Relaxed surfaces of Ir13Co5Mn2 (Cm)

Miller indices refer to the conventional cell with roughly a = 9.3 Å, b = 5.4 Å, c = 10.9 Å, beta = 98.2°. A slab's termination, or an adsorbate's site, needn't be the most stable one. Unless it was free, the lattice is the bulk crystal's, which may come from another functional.

A (001) slab (5 Co, 13 Ir and 2 Mn atoms, net moment 8.6 μB), relaxed in RPBE with the first 4 atoms held:
20
Lattice="5.4072 0 0 2.6836 4.6943 0 0 0 22.9564" pbc="T T F"
Ir 5.374 1.549 11.369
Ir 2.675 1.552 11.355
Ir 4.012 3.897 11.369
Ir 6.721 3.9 11.358
Ir 2.675 1.552 7.19
Ir 5.378 1.552 7.186
Ir 4.017 3.899 7.186
Ir 6.72 3.899 7.178
Co 1.315 0.763 9.226
Co 4.034 0.761 9.229
Co 2.662 3.125 9.229
Co 5.37 3.115 9.239
Mn 4.03 2.338 13.638
Ir 6.727 2.337 13.584
Ir 5.368 4.68 13.584
Mn 8.061 4.677 13.578
Ir 5.35 1.515 15.709
Ir 2.679 1.554 15.73
Ir 3.97 3.893 15.709
Co 6.717 3.897 15.676

A (001) slab with N added as an adsorbate (15 Co, 39 Ir, 6 Mn and 1 N atoms, net moment 25.5 μB), relaxed in RPBE with the first 36 atoms held:
61
Lattice="8.0908 4.6943 0 -0.0401 9.3886 0 0 0 22.9564" pbc="T T F"
Ir 2.675 1.552 5.94
Ir 1.313 3.899 5.928
Ir 4.017 3.899 5.936
Ir 6.72 3.899 5.928
Ir 2.654 6.247 5.936
Ir 5.358 6.246 5.94
Ir 8.062 6.247 5.936
Ir 1.293 8.593 5.936
Ir 3.997 8.593 5.928
Ir 6.7 8.593 5.936
Ir 5.338 10.941 5.936
Ir 8.042 10.94 5.94
Co 1.315 0.763 7.976
Co 2.662 3.125 7.979
Co 5.37 3.115 7.989
Co 1.31 5.455 7.979
Co 3.999 5.458 7.976
Co 6.718 5.455 7.979
Co 2.646 7.81 7.989
Co 5.346 7.819 7.979
Co 8.053 7.81 7.989
Co 3.994 10.149 7.979
Co 6.683 10.152 7.976
Co 8.03 12.513 7.979
Ir 2.675 1.552 10.105
Ir 1.314 3.9 10.108
Ir 4.012 3.897 10.119
Ir 6.721 3.9 10.108
Ir 2.651 6.244 10.119
Ir 5.359 6.246 10.105
Ir 8.058 6.244 10.119
Ir 1.289 8.591 10.119
Ir 3.997 8.594 10.108
Ir 6.696 8.591 10.119
Ir 5.334 10.938 10.119
Ir 8.042 10.941 10.105
Ir 1.316 2.33 12.335
Mn 2.652 4.673 12.332
Ir 5.353 4.672 12.341
Mn 8.064 4.68 12.313
Ir 4.003 7.029 12.32
Ir 2.636 9.374 12.335
Mn 5.333 9.373 12.331
Ir 8.048 9.375 12.32
Ir 6.673 11.718 12.341
Mn 4.028 2.337 12.363
Mn 1.305 7.033 12.374
Mn 6.713 7.031 12.374
Co 1.248 3.932 14.42
Co 6.769 3.928 14.413
Co 3.992 8.521 14.42
Ir 2.615 1.518 14.531
Ir 2.628 6.213 14.457
Ir 8.031 6.222 14.452
Ir 5.372 6.261 14.469
Ir 1.257 8.58 14.451
Ir 6.657 8.587 14.456
Ir 8.062 10.945 14.469
Ir 4.006 3.962 14.555
Ir 5.388 10.902 14.555
N 4.005 2.325 15.625

A (001) slab with O added as an adsorbate (15 Co, 39 Ir, 6 Mn and 1 O atoms, net moment 25.8 μB), relaxed in RPBE with the first 36 atoms held:
61
Lattice="8.0908 4.6943 0 -0.0401 9.3886 0 0 0 22.9564" pbc="T T F"
Ir 2.675 1.552 5.94
Ir 1.313 3.899 5.928
Ir 4.017 3.899 5.936
Ir 6.72 3.899 5.928
Ir 2.654 6.247 5.936
Ir 5.358 6.246 5.94
Ir 8.062 6.247 5.936
Ir 1.293 8.593 5.936
Ir 3.997 8.593 5.928
Ir 6.7 8.593 5.936
Ir 5.338 10.941 5.936
Ir 8.042 10.94 5.94
Co 1.315 0.763 7.976
Co 2.662 3.125 7.979
Co 5.37 3.115 7.989
Co 1.31 5.455 7.979
Co 3.999 5.458 7.976
Co 6.718 5.455 7.979
Co 2.646 7.81 7.989
Co 5.346 7.819 7.979
Co 8.053 7.81 7.989
Co 3.994 10.149 7.979
Co 6.683 10.152 7.976
Co 8.03 12.513 7.979
Ir 2.675 1.552 10.105
Ir 1.314 3.9 10.108
Ir 4.012 3.897 10.119
Ir 6.721 3.9 10.108
Ir 2.651 6.244 10.119
Ir 5.359 6.246 10.105
Ir 8.058 6.244 10.119
Ir 1.289 8.591 10.119
Ir 3.997 8.594 10.108
Ir 6.696 8.591 10.119
Ir 5.334 10.938 10.119
Ir 8.042 10.941 10.105
Ir 1.317 2.337 12.313
Mn 2.651 4.678 12.317
Ir 5.366 4.678 12.313
Ir 4.005 7.04 12.344
Ir 2.652 9.372 12.344
Mn 5.338 9.372 12.315
Ir 8.038 9.366 12.34
Ir 6.673 11.719 12.34
Mn 8.021 14.063 12.317
Mn 1.307 7.033 12.362
Mn 6.7 7.035 12.379
Mn 3.985 11.714 12.379
Co 1.299 3.899 14.423
Ir 3.987 3.884 14.445
Ir 2.631 6.204 14.447
Ir 8.034 6.228 14.445
Ir 1.244 8.593 14.447
Co 6.673 13.276 14.423
Ir 2.626 1.59 14.461
Ir 5.367 6.185 14.461
Ir -0.01 6.269 14.468
Co 3.963 8.574 14.481
Ir 6.734 8.559 14.533
Ir 5.325 10.987 14.533
O 5.244 9.317 15.683

A (001) slab with O added as an adsorbate (15 Co, 39 Ir, 6 Mn and 1 O atoms, net moment 25.8 μB), relaxed in RPBE with the first 36 atoms held:
61
Lattice="8.0908 4.6943 0 -0.0401 9.3886 0 0 0 22.9564" pbc="T T F"
Ir 2.675 1.552 5.94
Ir 1.313 3.899 5.928
Ir 4.017 3.899 5.936
Ir 6.72 3.899 5.928
Ir 2.654 6.247 5.936
Ir 5.358 6.246 5.94
Ir 8.062 6.247 5.936
Ir 1.293 8.593 5.936
Ir 3.997 8.593 5.928
Ir 6.7 8.593 5.936
Ir 5.338 10.941 5.936
Ir 8.042 10.94 5.94
Co 1.315 0.763 7.976
Co 2.662 3.125 7.979
Co 5.37 3.115 7.989
Co 1.31 5.455 7.979
Co 3.999 5.458 7.976
Co 6.718 5.455 7.979
Co 2.646 7.81 7.989
Co 5.346 7.819 7.979
Co 8.053 7.81 7.989
Co 3.994 10.149 7.979
Co 6.683 10.152 7.976
Co 8.03 12.513 7.979
Ir 2.675 1.552 10.105
Ir 1.314 3.9 10.108
Ir 4.012 3.897 10.119
Ir 6.721 3.9 10.108
Ir 2.651 6.244 10.119
Ir 5.359 6.246 10.105
Ir 8.058 6.244 10.119
Ir 1.289 8.591 10.119
Ir 3.997 8.594 10.108
Ir 6.696 8.591 10.119
Ir 5.334 10.938 10.119
Ir 8.042 10.941 10.105
Ir 1.315 2.33 12.335
Mn 2.655 4.667 12.332
Ir 5.347 4.667 12.341
Ir 4.006 7.033 12.321
Ir 2.635 9.372 12.334
Mn 5.331 9.375 12.332
Ir 8.052 9.372 12.32
Ir 6.669 11.714 12.341
Mn 8.019 14.063 12.308
Mn 4.03 2.338 12.37
Mn 1.304 7.032 12.373
Mn 6.712 7.03 12.374
Co 1.257 3.917 14.418
Co 6.758 3.92 14.411
Ir 2.627 6.197 14.448
Ir 8.034 6.224 14.446
Co 3.985 8.534 14.418
Ir 1.26 8.577 14.445
Ir 6.645 8.591 14.448
Ir 5.379 6.255 14.469
Ir 2.582 10.906 14.514
Ir 8.062 10.951 14.468
Ir 4.007 3.965 14.558
Ir 5.393 10.899 14.56
O 3.995 2.318 15.766

A (001) slab with O added as an adsorbate (15 Co, 39 Ir, 6 Mn and 1 O atoms, net moment 26.7 μB), relaxed in RPBE with the first 36 atoms held:
61
Lattice="8.0908 4.6943 0 -0.0401 9.3886 0 0 0 22.9564" pbc="T T F"
Ir 2.675 1.552 5.94
Ir 1.313 3.899 5.928
Ir 4.017 3.899 5.936
Ir 6.72 3.899 5.928
Ir 2.654 6.247 5.936
Ir 5.358 6.246 5.94
Ir 8.062 6.247 5.936
Ir 1.293 8.593 5.936
Ir 3.997 8.593 5.928
Ir 6.7 8.593 5.936
Ir 5.338 10.941 5.936
Ir 8.042 10.94 5.94
Co 1.315 0.763 7.976
Co 2.662 3.125 7.979
Co 5.37 3.115 7.989
Co 1.31 5.455 7.979
Co 3.999 5.458 7.976
Co 6.718 5.455 7.979
Co 2.646 7.81 7.989
Co 5.346 7.819 7.979
Co 8.053 7.81 7.989
Co 3.994 10.149 7.979
Co 6.683 10.152 7.976
Co 8.03 12.513 7.979
Ir 2.675 1.552 10.105
Ir 1.314 3.9 10.108
Ir 4.012 3.897 10.119
Ir 6.721 3.9 10.108
Ir 2.651 6.244 10.119
Ir 5.359 6.246 10.105
Ir 8.058 6.244 10.119
Ir 1.289 8.591 10.119
Ir 3.997 8.594 10.108
Ir 6.696 8.591 10.119
Ir 5.334 10.938 10.119
Ir 8.042 10.941 10.105
Ir 1.326 2.344 12.332
Mn 2.658 4.68 12.318
Ir 5.368 4.675 12.33
Ir 4.007 7.039 12.344
Ir 2.647 9.38 12.336
Mn 5.341 9.372 12.335
Ir 8.054 9.371 12.328
Ir 6.685 11.73 12.332
Mn 8.024 14.064 12.316
Mn 4.025 2.34 12.39
Mn 1.314 7.034 12.37
Mn 6.711 7.03 12.373
Co 1.321 3.872 14.422
Ir 2.616 6.214 14.445
Ir 8.044 6.197 14.44
Ir 6.715 8.541 14.446
Ir 1.201 8.552 14.435
Co 6.652 13.263 14.42
Ir 2.631 1.559 14.548
Ir 3.968 3.928 14.454
Ir 5.37 6.239 14.476
Co 3.982 8.588 14.498
Ir 5.359 10.919 14.526
Ir 8.028 10.935 14.466
O 3.985 10.033 15.748

A (001) slab (15 Co, 39 Ir and 6 Mn atoms, net moment 26.1 μB), relaxed in RPBE with the first 36 atoms held:
60
Lattice="8.0908 4.6943 0 -0.0401 9.3886 0 0 0 22.9564" pbc="T T F"
Ir 2.675 1.552 5.94
Ir 1.313 3.899 5.928
Ir 4.017 3.899 5.936
Ir 6.72 3.899 5.928
Ir 2.654 6.247 5.936
Ir 5.358 6.246 5.94
Ir 8.062 6.247 5.936
Ir 1.293 8.593 5.936
Ir 3.997 8.593 5.928
Ir 6.7 8.593 5.936
Ir 5.338 10.941 5.936
Ir 8.042 10.94 5.94
Co 1.315 0.763 7.976
Co 2.662 3.125 7.979
Co 5.37 3.115 7.989
Co 1.31 5.455 7.979
Co 3.999 5.458 7.976
Co 6.718 5.455 7.979
Co 2.646 7.81 7.989
Co 5.346 7.819 7.979
Co 8.053 7.81 7.989
Co 3.994 10.149 7.979
Co 6.683 10.152 7.976
Co 8.03 12.513 7.979
Ir 2.675 1.552 10.105
Ir 1.314 3.9 10.108
Ir 4.012 3.897 10.119
Ir 6.721 3.9 10.108
Ir 2.651 6.244 10.119
Ir 5.359 6.246 10.105
Ir 8.058 6.244 10.119
Ir 1.289 8.591 10.119
Ir 3.997 8.594 10.108
Ir 6.696 8.591 10.119
Ir 5.334 10.938 10.119
Ir 8.042 10.941 10.105
Ir 1.321 2.338 12.33
Mn 2.654 4.677 12.319
Ir 5.369 4.68 12.33
Mn 8.061 4.677 12.319
Ir 4.004 7.032 12.33
Ir 2.645 9.375 12.33
Mn 5.338 9.371 12.319
Ir 8.052 9.375 12.33
Ir 6.687 11.726 12.33
Mn 4.029 2.337 12.375
Mn 1.305 7.032 12.377
Mn 6.713 7.032 12.377
Co 1.305 3.895 14.422
Ir 3.972 3.891 14.447
Co 6.712 3.895 14.422
Ir 2.626 6.21 14.447
Ir 8.033 6.211 14.447
Ir 1.248 8.586 14.447
Co 3.989 8.589 14.422
Ir 6.655 8.586 14.447
Ir 5.309 10.906 14.447
Ir 2.679 1.554 14.473
Ir 5.362 6.248 14.474
Ir 8.045 10.942 14.474
